Relaxed structures: R-3m GaGeTe(0001) on P-3m1 Ge2As2Te5(0001)

1 cell of GaGeTe(0001) on 1 of Ge2As2Te5(0001), with [2-1-10] along [11-20]; the film is strained by +1.4% and +1.4% in the plane and −0.6% along its normal. The learned potential PET-MAD placed the film on the substrate, for up to three pairs of terminations. DFT then relaxed up to 6 Å on each side of the interface, with the rest of the substrate held and the rest of the film rigid, and the same atoms of each slab alone.

The interface (4 As, 4 Ga, 8 Ge and 14 Te atoms), relaxed in r2SCAN+rVV10:
30
Lattice="4.111 0 0 -2.0555 3.5602 0 0 0 67.2" pbc="T T F"
Te 2.057 1.187 6.774
As 0.001 0.002 8.338
Te 0.004 2.375 10.164
Ge 2.055 1.187 11.862
Te 0 0 13.636
Ge 0 2.373 15.409
Te 2.055 1.187 17.111
As 0 0 18.977
Te 0 2.373 20.511
Te 2.055 1.187 23.646
As 0 0 25.18
Te 0 2.373 27.046
Ge 2.055 1.187 28.748
Te 0 0 30.521
Ge 0 2.373 32.295
Te 2.069 1.179 34.01
As 4.105 0.003 35.853
Te 0.012 2.366 37.391
Te -2.045 3.555 40.67
Ga 2.066 1.182 41.9
Ge 2.065 1.183 44.328
Ge 0.007 2.371 45.102
Ga 0.009 2.37 47.531
Te -2.046 3.557 48.766
Te 0.005 2.371 52.324
Ga -2.05 3.558 53.559
Ge -2.048 3.558 55.988
Ge 2.064 1.185 56.776
Ga 2.064 1.191 59.202
Te 0.009 2.378 60.429

The strained slab of R-3m GaGeTe(0001) alone (4 Ga, 4 Ge and 4 Te atoms), relaxed in r2SCAN+rVV10:
12
Lattice="4.111 0 0 -2.0555 3.5602 0 0 0 33.6" pbc="T T F"
Te -2.045 3.55 6.921
Ga 2.067 1.177 8.153
Ge 2.064 1.179 10.582
Ge 0.006 2.367 11.358
Ga 0.008 2.367 13.787
Te -2.048 3.554 15.022
Te 0.004 2.368 18.58
Ga -2.051 3.554 19.816
Ge -2.05 3.554 22.244
Ge 2.062 1.181 23.032
Ga 2.063 1.187 25.458
Te 0.008 2.375 26.685
